Relaxed structures: Im-3m Ta(110) on Fm-3m CoSi2(111)

8 cells of Ta(110) on 5 of CoSi2(111), with [001] along [1-21]; the film is strained by +0.7% and −1.3% in the plane and +0.6% along its normal. The learned potential PET-MAD placed the film on the substrate, for up to three pairs of terminations. DFT then relaxed up to 6 Å on each side of the interface, with the rest of the substrate held and the rest of the film rigid, and the same atoms of each slab alone.

The strained slab of Im-3m Ta(110) alone (Ta40), relaxed in r2SCAN+rVV10:
40
Lattice="0 6.5009 0 -9.3832 -3.2504 0 0 0 22.4" pbc="T T F"
Ta -7.51 -0.227 6.622
Ta -2.819 -0.227 6.622
Ta -5.163 1.398 6.622
Ta -0.472 1.398 6.622
Ta -7.51 3.023 6.622
Ta -2.819 3.024 6.623
Ta -5.163 4.649 6.623
Ta -0.472 4.649 6.622
Ta -7.509 -1.852 8.872
Ta -5.163 -0.227 8.872
Ta -7.509 1.398 8.872
Ta -2.818 1.398 8.872
Ta -5.163 3.023 8.872
Ta -0.472 3.023 8.872
Ta -2.818 4.649 8.872
Ta -0.472 6.274 8.872
Ta -7.51 -0.227 11.202
Ta -2.818 -0.227 11.202
Ta -5.164 1.398 11.202
Ta -0.472 1.398 11.202
Ta -7.51 3.023 11.202
Ta -2.818 3.023 11.202
Ta -5.164 4.649 11.202
Ta -0.472 4.649 11.202
Ta -7.508 -1.853 13.573
Ta -5.163 -0.228 13.573
Ta -7.508 1.397 13.573
Ta -2.817 1.397 13.573
Ta -5.163 3.022 13.573
Ta -0.471 3.022 13.573
Ta -2.817 4.648 13.573
Ta -0.471 6.273 13.573
Ta -7.503 -0.23 15.794
Ta -2.812 -0.23 15.794
Ta -5.157 1.395 15.794
Ta -0.466 1.395 15.794
Ta -7.503 3.021 15.794
Ta -2.812 3.021 15.794
Ta -5.157 4.646 15.794
Ta -0.466 4.646 15.794
